Relaxed surfaces of K2AuGa (R3m)

Miller indices refer to the conventional cell with roughly a = 4.5 Å, c = 26.8 Å. A slab's termination, or an adsorbate's site, needn't be the most stable one. Unless it was free, the lattice is the bulk crystal's, which may come from another functional.

A (0001) slab (2 Au, 2 Ga and 4 K atoms), relaxed in r2SCAN+rVV10 with the first 2 atoms held:
8
Lattice="4.4233 0 0 -2.2117 3.8307 0 0 0 29.3767" pbc="T T F"
K 0 0 12.516
K 0 2.554 16.86
K 0 0 7.842
Au 2.212 1.277 10.132
Ga 0 2.554 10.15
Au 0 0 19.243
Ga 2.212 1.277 19.228
K 0 2.554 21.535
